Relaxed structures from a DFT study of the bcc Mo(110) / Mo-terminated W5Si3-type Mo5Si3(110) junction

They can include metastable forms and reference structures, such as a clean host or a free molecule. Learned potentials proposed many of the starting structures, and made any amorphous part.

The stack (Mo162Si40), relaxed in r2SCAN under constraints:
202
Lattice="9.6199 0 0 0 13.5012 0 0 0 35" pbc="T T F"
Mo 1.603 0 6.5
Mo 4.81 0 6.5
Mo 8.017 0 6.5
Mo 0 2.25 6.5
Mo 3.207 2.25 6.5
Mo 6.413 2.25 6.5
Mo 1.603 4.5 6.5
Mo 4.81 4.5 6.5
Mo 8.017 4.5 6.5
Mo 0 6.751 6.5
Mo 3.207 6.751 6.5
Mo 6.413 6.751 6.5
Mo 1.603 9.001 6.5
Mo 4.81 9.001 6.5
Mo 8.017 9.001 6.5
Mo 0 11.251 6.5
Mo 3.207 11.251 6.5
Mo 6.413 11.251 6.5
Mo 0 0 8.702
Mo 3.207 0 8.702
Mo 6.413 0 8.702
Mo 1.603 2.25 8.702
Mo 4.81 2.25 8.702
Mo 8.017 2.25 8.702
Mo 0 4.5 8.702
Mo 3.207 4.5 8.702
Mo 6.413 4.5 8.702
Mo 1.603 6.751 8.702
Mo 4.81 6.751 8.702
Mo 8.017 6.751 8.702
Mo 0 9.001 8.702
Mo 3.207 9.001 8.702
Mo 6.413 9.001 8.702
Mo 1.603 11.251 8.702
Mo 4.81 11.251 8.702
Mo 8.017 11.251 8.702
Mo 0.012 2.256 10.916
Mo 3.195 2.256 10.916
Mo 6.414 2.25 10.882
Mo 1.603 4.5 10.939
Mo 4.798 4.5 10.893
Mo 8.028 4.5 10.893
Mo 0.012 6.744 10.916
Mo 3.195 6.745 10.916
Mo 6.413 6.751 10.882
Mo 1.603 9.012 10.933
Mo 4.8 9.011 10.908
Mo 8.026 9.011 10.908
Mo 0.011 11.251 10.929
Mo 3.196 11.252 10.929
Mo 6.413 11.251 10.884
Mo 1.604 13.49 10.933
Mo 4.801 13.491 10.908
Mo 8.027 13.491 10.908
Mo 6.413 4.5 13.029
Mo 6.415 9.029 13.029
Mo 6.411 13.473 13.029
Mo 4.754 2.266 13.051
Mo 8.076 2.266 13.052
Mo 4.751 6.734 13.052
Mo 8.073 6.734 13.051
Mo 0.021 9.012 13.136
Mo 3.187 9.013 13.135
Mo 4.796 11.252 13.144
Mo 8.031 11.25 13.144
Mo 0.02 13.489 13.135
Mo 3.185 13.49 13.136
Mo 1.604 2.243 13.171
Mo 0.014 4.501 13.174
Mo 3.193 4.5 13.175
Mo 1.603 6.758 13.171
Mo 1.603 11.251 13.216
Mo 6.414 2.32 14.952
Mo 6.413 6.68 14.952
Mo 4.94 9.013 15.201
Mo 7.887 9.012 15.199
Mo 4.939 13.489 15.2
Mo 7.886 13.489 15.2
Mo 3.284 2.286 15.348
Mo 9.546 2.287 15.346
Mo 3.281 6.714 15.347
Mo 9.543 6.715 15.347
Mo 1.604 9.019 15.405
Mo 6.413 11.251 15.36
Mo 1.603 13.483 15.405
Mo 1.605 4.501 15.457
Mo 4.84 4.5 15.524
Mo 7.987 4.5 15.524
Mo 0.083 11.252 15.511
Mo 3.123 11.25 15.511
Mo 3.841 0.238 17.348
Mo 8.983 0.239 17.348
Mo 6.41 1.946 17.281
Mo 6.41 7.055 17.281
Mo 3.84 8.763 17.348
Mo 8.982 8.762 17.348
Mo 1.601 2.072 17.38
Mo 1.602 6.929 17.38
Si 6.411 4.501 17.808
Si 4.119 11.251 17.916
Si 8.702 11.252 17.914
Si 1.599 4.501 18.045
Mo 6.412 9.874 18.006
Mo 6.41 12.628 18.007
Mo 4.002 3.206 18.224
Mo 8.82 3.206 18.226
Mo 4.001 5.795 18.226
Mo 8.819 5.795 18.225
Mo 1.601 9.96 18.228
Mo 1.601 12.543 18.228
Si 5.201 1.119 19.302
Si 7.621 1.118 19.3
Si 5.201 7.883 19.301
Si 7.621 7.883 19.301
Si 0.409 1.135 19.382
Si 2.793 1.135 19.381
Si 0.409 7.866 19.381
Si 2.793 7.867 19.382
Mo 6.411 3.233 20.189
Mo 6.411 5.769 20.189
Mo 4.013 9.959 20.235
Mo 8.807 9.96 20.234
Mo 4.014 12.543 20.235
Mo 8.809 12.543 20.235
Mo 1.6 3.195 20.292
Mo 1.602 5.806 20.292
Si 6.411 11.251 20.311
Si 3.993 4.5 20.427
Si 8.828 4.501 20.428
Si 1.601 11.251 20.429
Mo 6.411 0.118 21.329
Mo 6.411 8.883 21.329
Mo 1.601 0.118 21.363
Mo 4.026 2.126 21.352
Mo 8.796 2.126 21.352
Mo 4.026 6.875 21.352
Mo 8.796 6.875 21.352
Mo 1.601 8.884 21.363
Si 4.015 0.014 22.707
Si 8.809 0.014 22.707
Si 1.6 2.234 22.721
Si 6.41 2.231 22.7
Mo 0.4 4.503 22.736
Mo 2.802 4.499 22.736
Mo 5.217 4.503 22.714
Mo 7.604 4.499 22.714
Si 1.602 6.767 22.721
Si 6.412 6.77 22.7
Si 4.013 8.988 22.707
Si 8.807 8.988 22.707
Mo 0.39 11.249 22.727
Mo 5.213 11.25 22.698
Mo 2.812 11.253 22.727
Mo 7.609 11.253 22.698
Mo 1.601 0.136 24.092
Mo 6.411 0.136 24.092
Mo 4.006 2.115 24.092
Mo 8.816 2.115 24.092
Mo 4.006 6.886 24.092
Mo 8.816 6.886 24.092
Mo 1.601 8.866 24.092
Mo 6.411 8.866 24.092
Si 4.006 4.501 25.021
Si 8.816 4.501 25.021
Si 1.601 11.251 25.021
Si 6.411 11.251 25.021
Mo 1.601 3.161 25.15
Mo 6.411 3.161 25.15
Mo 1.601 5.84 25.15
Mo 6.411 5.84 25.15
Mo 4.006 9.912 25.15
Mo 8.816 9.912 25.15
Mo 4.006 12.591 25.15
Mo 8.816 12.591 25.15
Si 0.398 1.125 26.162
Si 2.803 1.125 26.162
Si 5.208 1.125 26.162
Si 7.613 1.125 26.162
Si 0.398 7.876 26.162
Si 2.803 7.876 26.162
Si 5.208 7.876 26.162
Si 7.613 7.876 26.162
Mo 4.006 3.161 27.174
Mo 8.816 3.161 27.174
Mo 4.006 5.84 27.174
Mo 8.816 5.84 27.174
Mo 1.601 9.912 27.174
Mo 6.411 9.912 27.174
Mo 1.601 12.591 27.174
Mo 6.411 12.591 27.174
Si 1.601 4.501 27.303
Si 6.411 4.501 27.303
Si 4.006 11.251 27.303
Si 8.816 11.251 27.303
Mo 4.006 0.136 28.233
Mo 8.816 0.136 28.233
Mo 1.601 2.115 28.233
Mo 6.411 2.115 28.233
Mo 1.601 6.886 28.233
Mo 6.411 6.886 28.233
Mo 4.006 8.866 28.233
Mo 8.816 8.866 28.233

The stack (Mo161Si40), relaxed in r2SCAN under constraints:
201
Lattice="9.6199 0 0 0 13.5012 0 0 0 35" pbc="T T F"
Mo 1.603 0 6.5
Mo 4.81 0 6.5
Mo 8.017 0 6.5
Mo 0 2.25 6.5
Mo 3.207 2.25 6.5
Mo 6.413 2.25 6.5
Mo 1.603 4.5 6.5
Mo 4.81 4.5 6.5
Mo 8.017 4.5 6.5
Mo 0 6.751 6.5
Mo 3.207 6.751 6.5
Mo 6.413 6.751 6.5
Mo 1.603 9.001 6.5
Mo 4.81 9.001 6.5
Mo 8.017 9.001 6.5
Mo 0 11.251 6.5
Mo 3.207 11.251 6.5
Mo 6.413 11.251 6.5
Mo 0 0 8.702
Mo 3.207 0 8.702
Mo 6.413 0 8.702
Mo 1.603 2.25 8.702
Mo 4.81 2.25 8.702
Mo 8.017 2.25 8.702
Mo 0 4.5 8.702
Mo 3.207 4.5 8.702
Mo 6.413 4.5 8.702
Mo 1.603 6.751 8.702
Mo 4.81 6.751 8.702
Mo 8.017 6.751 8.702
Mo 0 9.001 8.702
Mo 3.207 9.001 8.702
Mo 6.413 9.001 8.702
Mo 1.603 11.251 8.702
Mo 4.81 11.251 8.702
Mo 8.017 11.251 8.702
Mo 0 2.262 10.92
Mo 3.197 2.263 10.892
Mo 6.424 2.263 10.891
Mo 1.588 4.509 10.918
Mo 4.81 4.516 10.881
Mo 8.032 4.509 10.917
Mo -0.001 6.761 10.927
Mo 3.195 6.755 10.903
Mo 6.424 6.755 10.903
Mo 1.605 9.01 10.931
Mo 4.811 9.001 10.9
Mo 8.015 9.011 10.931
Mo 0 11.244 10.936
Mo 3.203 11.235 10.909
Mo 6.416 11.235 10.911
Mo 1.589 13.487 10.907
Mo 4.81 13.474 10.885
Mo 8.031 13.487 10.907
Mo 4.811 2.275 12.994
Mo 4.808 6.766 13.021
Mo 3.15 13.483 13.024
Mo 6.472 13.483 13.024
Mo 1.583 2.267 13.105
Mo 8.038 2.267 13.105
Mo 3.183 4.511 13.12
Mo 6.436 4.51 13.119
Mo 1.586 6.756 13.117
Mo 8.033 6.756 13.115
Mo 4.809 11.159 13.121
Mo 0.001 13.493 13.147
Mo -0.001 4.52 13.188
Mo 0.001 9.01 13.157
Mo 3.232 9.025 13.16
Mo 6.39 9.024 13.162
Mo 1.602 11.234 13.17
Mo 8.018 11.234 13.171
Mo 4.812 13.441 14.919
Mo 3.339 2.265 15.145
Mo 6.28 2.265 15.143
Mo 3.409 6.748 15.145
Mo 6.213 6.745 15.143
Mo 4.809 4.49 15.292
Mo 1.724 9.044 15.318
Mo 7.898 9.045 15.318
Mo 1.684 13.48 15.301
Mo 7.939 13.48 15.301
Mo -0.001 2.283 15.357
Mo 0.001 6.754 15.352
Mo 0.003 11.283 15.447
Mo 1.514 4.512 15.463
Mo 8.106 4.513 15.463
Mo 3.245 11.263 15.475
Mo 6.377 11.264 15.476
Mo 4.806 8.812 16.884
Mo 4.807 0.363 17.227
Mo 2.244 7.02 17.237
Mo 7.375 7.022 17.236
Mo 9.619 0.216 17.322
Mo 2.24 2.063 17.289
Mo 7.375 2.062 17.288
Mo 9.618 8.871 17.297
Si 4.809 11.294 17.68
Si 2.506 4.548 17.843
Si 7.111 4.548 17.843
Mo 4.808 5.902 17.949
Mo 4.809 3.205 17.955
Si 9.618 11.295 17.998
Mo 2.413 9.991 18.067
Mo 7.205 9.991 18.068
Mo 2.401 12.605 18.132
Mo 7.215 12.605 18.131
Mo 9.618 3.253 18.157
Mo 9.618 5.831 18.153
Si 3.624 7.961 19.091
Si 5.993 7.961 19.089
Si 3.597 1.183 19.233
Si 6.02 1.183 19.234
Si 1.19 1.163 19.311
Si 8.426 1.163 19.311
Si 1.2 7.931 19.273
Si 8.417 7.931 19.273
Mo 4.808 10.034 20.03
Mo 2.422 5.859 20.124
Mo 7.196 5.859 20.124
Mo 4.809 12.566 20.093
Mo 2.41 3.267 20.155
Mo 7.206 3.266 20.155
Si 4.809 4.552 20.236
Mo 9.617 9.975 20.2
Mo -0.001 12.606 20.213
Si 9.618 4.554 20.34
Si 2.387 11.293 20.307
Si 7.229 11.293 20.307
Mo 4.808 2.185 21.248
Mo 4.809 6.944 21.166
Mo 2.437 8.921 21.225
Mo 7.18 8.921 21.224
Mo 2.426 0.17 21.268
Mo 7.191 0.169 21.268
Mo 9.618 2.185 21.281
Mo 9.618 6.926 21.257
Si -0.001 0.057 22.625
Si 4.809 0.058 22.601
Si 2.41 2.294 22.613
Si 7.205 2.294 22.613
Mo 1.21 4.564 22.625
Mo 3.611 4.561 22.599
Mo 6.006 4.564 22.599
Mo 8.407 4.56 22.624
Si 2.423 6.823 22.597
Si 7.195 6.822 22.596
Si 4.808 9.025 22.577
Si 9.617 9.031 22.618
Mo 1.203 11.289 22.629
Mo 3.614 11.291 22.602
Mo 6.002 11.288 22.602
Mo 8.414 11.293 22.63
Mo 2.403 0.184 23.986
Mo 7.213 0.184 23.986
Mo 4.808 2.164 23.986
Mo 9.618 2.164 23.986
Mo 4.808 6.935 23.986
Mo 9.618 6.935 23.986
Mo 2.403 8.914 23.986
Mo 7.213 8.914 23.986
Si 4.808 4.549 24.915
Si 9.618 4.549 24.915
Si 2.403 11.3 24.915
Si 7.213 11.3 24.915
Mo 2.403 3.21 25.044
Mo 7.213 3.21 25.044
Mo 2.403 5.889 25.044
Mo 7.213 5.889 25.044
Mo 4.808 9.961 25.044
Mo 9.618 9.961 25.044
Mo 4.808 12.639 25.044
Mo 9.618 12.639 25.044
Si 1.201 1.174 26.056
Si 3.606 1.174 26.056
Si 6.011 1.174 26.056
Si 8.416 1.174 26.056
Si 1.201 7.925 26.056
Si 3.606 7.925 26.056
Si 6.011 7.925 26.056
Si 8.416 7.925 26.056
Mo 4.808 3.21 27.068
Mo 9.618 3.21 27.068
Mo 4.808 5.889 27.068
Mo 9.618 5.889 27.068
Mo 2.403 9.961 27.068
Mo 7.213 9.961 27.068
Mo 2.403 12.639 27.068
Mo 7.213 12.639 27.068
Si 2.403 4.549 27.197
Si 7.213 4.549 27.197
Si 4.808 11.3 27.197
Si 9.618 11.3 27.197
Mo 4.808 0.184 28.127
Mo 9.618 0.184 28.127
Mo 2.403 2.164 28.127
Mo 7.213 2.164 28.127
Mo 2.403 6.935 28.127
Mo 7.213 6.935 28.127
Mo 4.808 8.914 28.127
Mo 9.618 8.914 28.127

The stack (Mo160Si40), relaxed in r2SCAN under constraints:
200
Lattice="9.6199 0 0 0 13.5012 0 0 0 35" pbc="T T F"
Mo 1.603 0 6.5
Mo 4.81 0 6.5
Mo 8.017 0 6.5
Mo 0 2.25 6.5
Mo 3.207 2.25 6.5
Mo 6.413 2.25 6.5
Mo 1.603 4.5 6.5
Mo 4.81 4.5 6.5
Mo 8.017 4.5 6.5
Mo 0 6.751 6.5
Mo 3.207 6.751 6.5
Mo 6.413 6.751 6.5
Mo 1.603 9.001 6.5
Mo 4.81 9.001 6.5
Mo 8.017 9.001 6.5
Mo 0 11.251 6.5
Mo 3.207 11.251 6.5
Mo 6.413 11.251 6.5
Mo 0 0 8.702
Mo 3.207 0 8.702
Mo 6.413 0 8.702
Mo 1.603 2.25 8.702
Mo 4.81 2.25 8.702
Mo 8.017 2.25 8.702
Mo 0 4.5 8.702
Mo 3.207 4.5 8.702
Mo 6.413 4.5 8.702
Mo 1.603 6.751 8.702
Mo 4.81 6.751 8.702
Mo 8.017 6.751 8.702
Mo 0 9.001 8.702
Mo 3.207 9.001 8.702
Mo 6.413 9.001 8.702
Mo 1.603 11.251 8.702
Mo 4.81 11.251 8.702
Mo 8.017 11.251 8.702
Mo 1.621 0 10.902
Mo 4.792 0 10.902
Mo 8.017 0 10.876
Mo 0.01 2.253 10.886
Mo 3.206 2.261 10.916
Mo 6.402 2.254 10.887
Mo 1.604 4.522 10.925
Mo 4.811 4.521 10.925
Mo 8.018 4.534 10.915
Mo 0 6.751 10.917
Mo 3.207 6.751 10.931
Mo 6.413 6.75 10.917
Mo 1.602 8.981 10.925
Mo 4.809 8.98 10.925
Mo 8.015 8.967 10.915
Mo 0.011 11.248 10.887
Mo 3.208 11.24 10.916
Mo 6.403 11.248 10.886
Mo 8.016 2.263 12.983
Mo 8.017 11.239 12.983
Mo 0.033 0.001 13.095
Mo 6.38 -0.001 13.095
Mo 1.62 2.251 13.082
Mo 4.793 2.251 13.083
Mo 3.207 4.527 13.134
Mo 6.438 4.53 13.137
Mo 9.594 4.53 13.136
Mo 3.206 8.974 13.134
Mo 6.438 8.972 13.136
Mo 9.595 8.971 13.137
Mo 1.62 11.25 13.083
Mo 4.794 11.25 13.082
Mo 3.207 0 13.153
Mo 4.817 6.75 13.165
Mo 1.595 6.751 13.165
Mo 8.016 6.751 13.209
Mo 6.623 2.251 15.088
Mo 9.412 2.252 15.088
Mo 6.621 11.248 15.088
Mo 9.41 11.25 15.088
Mo 8.017 0 15.236
Mo 3.206 2.241 15.297
Mo 1.465 4.521 15.268
Mo 4.949 4.52 15.269
Mo 1.464 8.982 15.269
Mo 4.948 8.98 15.268
Mo 3.207 11.261 15.297
Mo 1.702 0 15.411
Mo 4.711 0 15.411
Mo 3.205 6.751 15.427
Mo 6.479 6.751 15.463
Mo 9.553 6.75 15.463
Mo 8.015 4.29 16.771
Mo 8.02 9.212 16.771
Mo 0.961 2.466 17.166
Mo 5.454 2.466 17.166
Mo 3.207 4.332 17.229
Mo 3.207 9.17 17.229
Mo 0.96 11.036 17.166
Mo 5.453 11.036 17.166
Si 8.017 6.751 17.6
Si 0.7 0 17.768
Si 5.714 0.001 17.768
Mo 8.017 1.348 17.873
Si 3.208 6.751 17.945
Mo 8.018 12.153 17.872
Mo 0.79 5.427 17.971
Mo 5.626 5.426 17.972
Mo 0.788 8.075 17.972
Mo 5.625 8.075 17.972
Mo 3.207 1.285 18.072
Mo 3.207 12.217 18.072
Si 6.835 3.411 19.006
Si 9.198 3.412 19.004
Si 6.836 10.09 19.004
Si 9.199 10.091 19.006
Si 2.004 3.383 19.193
Si 4.41 3.383 19.193
Si 2.005 10.119 19.193
Si 4.41 10.119 19.193
Mo 8.016 5.476 19.937
Mo 8.018 8.026 19.937
Mo 0.783 1.305 20.04
Mo 5.632 1.305 20.041
Mo 0.782 12.196 20.041
Mo 5.631 12.196 20.04
Si 8.017 0 20.136
Mo 3.206 5.424 20.116
Mo 3.208 8.078 20.116
Si 3.207 0 20.245
Si 0.819 6.751 20.181
Si 5.596 6.751 20.181
Mo 8.017 2.392 21.08
Mo 0.766 4.373 21.136
Mo 5.648 4.373 21.136
Mo 0.767 9.129 21.136
Mo 5.648 9.129 21.136
Mo 8.017 11.109 21.08
Mo 3.207 2.373 21.168
Mo 3.208 11.128 21.168
Mo 4.42 0.002 22.517
Mo 9.214 0.002 22.492
Si 0.783 2.264 22.498
Si 5.633 2.265 22.498
Si 3.207 4.489 22.518
Si 8.017 4.484 22.474
Mo 4.415 6.749 22.516
Mo 9.211 6.749 22.485
Mo 2 6.753 22.516
Mo 6.824 6.752 22.485
Si 3.208 9.013 22.518
Si 8.018 9.017 22.474
Si 0.782 11.237 22.498
Si 5.631 11.237 22.498
Mo 1.995 13.499 22.517
Mo 6.821 13.5 22.492
Mo 3.207 2.386 23.876
Mo 8.017 2.386 23.876
Mo 0.802 4.365 23.876
Mo 5.612 4.365 23.876
Mo 0.802 9.136 23.876
Mo 5.612 9.136 23.876
Mo 3.207 11.116 23.876
Mo 8.017 11.116 23.876
Si 3.207 0 24.805
Si 8.017 0 24.805
Si 0.802 6.751 24.805
Si 5.612 6.751 24.805
Mo 0.802 1.34 24.934
Mo 5.612 1.34 24.934
Mo 3.207 5.412 24.934
Mo 8.017 5.412 24.934
Mo 3.207 8.09 24.934
Mo 8.017 8.09 24.934
Mo 0.802 12.162 24.934
Mo 5.612 12.162 24.934
Si 2.005 3.376 25.946
Si 4.41 3.376 25.946
Si 6.815 3.376 25.946
Si 9.22 3.376 25.946
Si 2.005 10.126 25.946
Si 4.41 10.126 25.946
Si 6.815 10.126 25.946
Si 9.22 10.126 25.946
Mo 3.207 1.34 26.958
Mo 8.017 1.34 26.958
Mo 0.802 5.412 26.958
Mo 5.612 5.412 26.958
Mo 0.802 8.09 26.958
Mo 5.612 8.09 26.958
Mo 3.207 12.162 26.958
Mo 8.017 12.162 26.958
Si 0.802 0 27.087
Si 5.612 0 27.087
Si 3.207 6.751 27.087
Si 8.017 6.751 27.087
Mo 0.802 2.386 28.017
Mo 5.612 2.386 28.017
Mo 3.207 4.365 28.017
Mo 8.017 4.365 28.017
Mo 3.207 9.136 28.017
Mo 8.017 9.136 28.017
Mo 0.802 11.116 28.017
Mo 5.612 11.116 28.017

The stack (Mo163Si40), relaxed in r2SCAN under constraints:
203
Lattice="9.6199 0 0 0 13.5012 0 0 0 35" pbc="T T F"
Mo 1.603 0 6.5
Mo 4.81 0 6.5
Mo 8.017 0 6.5
Mo 0 2.25 6.5
Mo 3.207 2.25 6.5
Mo 6.413 2.25 6.5
Mo 1.603 4.5 6.5
Mo 4.81 4.5 6.5
Mo 8.017 4.5 6.5
Mo 0 6.751 6.5
Mo 3.207 6.751 6.5
Mo 6.413 6.751 6.5
Mo 1.603 9.001 6.5
Mo 4.81 9.001 6.5
Mo 8.017 9.001 6.5
Mo 0 11.251 6.5
Mo 3.207 11.251 6.5
Mo 6.413 11.251 6.5
Mo 0 0 8.702
Mo 3.207 0 8.702
Mo 6.413 0 8.702
Mo 1.603 2.25 8.702
Mo 4.81 2.25 8.702
Mo 8.017 2.25 8.702
Mo 0 4.5 8.702
Mo 3.207 4.5 8.702
Mo 6.413 4.5 8.702
Mo 1.603 6.751 8.702
Mo 4.81 6.751 8.702
Mo 8.017 6.751 8.702
Mo 0 9.001 8.702
Mo 3.207 9.001 8.702
Mo 6.413 9.001 8.702
Mo 1.603 11.251 8.702
Mo 4.81 11.251 8.702
Mo 8.017 11.251 8.702
Mo 1.597 -0.001 10.939
Mo 0.02 2.261 10.934
Mo 3.192 2.255 10.918
Mo 6.417 2.251 10.872
Mo 4.806 4.501 10.894
Mo 8.028 4.5 10.901
Mo 0.02 6.739 10.934
Mo 3.193 6.746 10.918
Mo 6.417 6.75 10.872
Mo 1.599 9.002 10.939
Mo 4.793 9.01 10.899
Mo 8.026 9.003 10.901
Mo 0.009 11.25 10.92
Mo 3.186 11.251 10.916
Mo 6.41 11.251 10.871
Mo 4.792 13.492 10.899
Mo 8.025 13.498 10.901
Mo 1.608 4.501 10.953
Mo 4.772 2.245 13.029
Mo 8.056 2.265 13.047
Mo 6.415 4.501 13.045
Mo 8.058 6.735 13.047
Mo 4.773 6.755 13.031
Mo 6.402 9.057 13.008
Mo 6.399 13.446 13.008
Mo 0.022 9.024 13.125
Mo 3.176 9.033 13.125
Mo 4.777 11.252 13.121
Mo 8.024 11.251 13.111
Mo 0.018 13.476 13.125
Mo 3.174 13.471 13.126
Mo 1.619 2.262 13.219
Mo 3.27 4.5 13.175
Mo 1.621 6.739 13.218
Mo 1.588 11.251 13.216
Mo 0.01 4.5 13.267
Mo 6.389 2.18 14.935
Mo 6.394 6.823 14.936
Mo 4.907 9.081 15.237
Mo 7.856 9.078 15.196
Mo 4.907 13.421 15.236
Mo 7.855 13.424 15.195
Mo 3.374 2.107 15.347
Mo 9.456 2.126 15.314
Mo 3.38 6.895 15.347
Mo 9.465 6.872 15.312
Mo 6.386 11.251 15.333
Mo 1.581 9.052 15.438
Mo 1.58 13.448 15.439
Mo 0.047 11.249 15.529
Mo 3.092 11.252 15.54
Mo 4.947 4.502 15.634
Mo 7.481 4.497 15.722
Mo 2.478 4.504 15.777
Mo 0.151 4.497 16.27
Mo 6.244 1.958 17.314
Mo 6.242 7.04 17.315
Mo 3.757 0.212 17.405
Mo 8.858 0.241 17.381
Mo 1.495 2.103 17.388
Mo 1.494 6.895 17.389
Mo 3.756 8.787 17.406
Mo 8.859 8.756 17.38
Si 8.59 11.249 17.922
Si 6.248 4.499 18.019
Si 4.003 11.25 17.984
Mo 6.3 9.898 18.097
Mo 6.299 12.6 18.104
Mo 8.635 3.115 18.299
Mo 3.898 3.171 18.263
Si 1.613 4.499 18.282
Mo 3.897 5.828 18.267
Mo 8.635 5.883 18.298
Mo 1.48 9.959 18.257
Mo 1.479 12.541 18.256
Si 0.285 1.132 19.41
Si 2.664 1.127 19.409
Si 5.078 1.106 19.369
Si 7.483 1.095 19.355
Si 0.285 7.867 19.41
Si 2.664 7.872 19.411
Si 5.078 7.894 19.369
Si 7.482 7.903 19.355
Mo 6.277 3.195 20.294
Mo 6.277 5.804 20.294
Mo 3.88 9.96 20.298
Mo 8.686 9.97 20.274
Mo 3.881 12.539 20.296
Mo 8.687 12.529 20.274
Mo 1.467 3.157 20.375
Mo 1.468 5.841 20.375
Si 6.281 11.249 20.386
Si 3.865 4.498 20.459
Si 8.69 4.5 20.451
Si 1.477 11.25 20.472
Mo 1.47 0.118 21.408
Mo 6.282 0.109 21.39
Mo 3.887 2.119 21.408
Mo 8.667 2.109 21.413
Mo 3.888 6.878 21.408
Mo 8.667 6.889 21.413
Mo 1.47 8.88 21.408
Mo 6.282 8.889 21.391
Si 3.878 0.011 22.763
Si 8.684 0.008 22.76
Si 1.467 2.229 22.783
Si 6.279 2.229 22.763
Mo 0.262 4.501 22.782
Mo 2.671 4.497 22.784
Mo 5.079 4.5 22.767
Mo 7.476 4.497 22.763
Si 1.469 6.769 22.783
Si 6.28 6.769 22.763
Si 3.876 8.987 22.763
Si 8.682 8.99 22.76
Mo 0.261 11.248 22.776
Mo 5.082 11.248 22.758
Mo 2.68 11.252 22.781
Mo 7.482 11.252 22.753
Mo 1.468 0.134 24.145
Mo 6.278 0.134 24.145
Mo 3.873 2.113 24.145
Mo 8.683 2.113 24.145
Mo 3.873 6.885 24.145
Mo 8.683 6.885 24.145
Mo 1.468 8.864 24.145
Mo 6.278 8.864 24.145
Si 3.873 4.499 25.074
Si 8.683 4.499 25.074
Si 1.468 11.25 25.074
Si 6.278 11.25 25.074
Mo 1.468 3.16 25.203
Mo 6.278 3.16 25.203
Mo 1.468 5.838 25.203
Mo 6.278 5.838 25.203
Mo 3.873 9.91 25.203
Mo 8.683 9.91 25.203
Mo 3.873 12.589 25.203
Mo 8.683 12.589 25.203
Si 0.266 1.124 26.215
Si 2.671 1.124 26.215
Si 5.076 1.124 26.215
Si 7.481 1.124 26.215
Si 0.266 7.874 26.215
Si 2.671 7.874 26.215
Si 5.076 7.874 26.215
Si 7.481 7.874 26.215
Mo 3.873 3.16 27.227
Mo 8.683 3.16 27.227
Mo 3.873 5.838 27.227
Mo 8.683 5.838 27.227
Mo 1.468 9.91 27.227
Mo 6.278 9.91 27.227
Mo 1.468 12.589 27.227
Mo 6.278 12.589 27.227
Si 1.468 4.499 27.356
Si 6.278 4.499 27.356
Si 3.873 11.25 27.356
Si 8.683 11.25 27.356
Mo 3.873 0.134 28.286
Mo 8.683 0.134 28.286
Mo 1.468 2.113 28.286
Mo 6.278 2.113 28.286
Mo 1.468 6.885 28.286
Mo 6.278 6.885 28.286
Mo 3.873 8.864 28.286
Mo 8.683 8.864 28.286
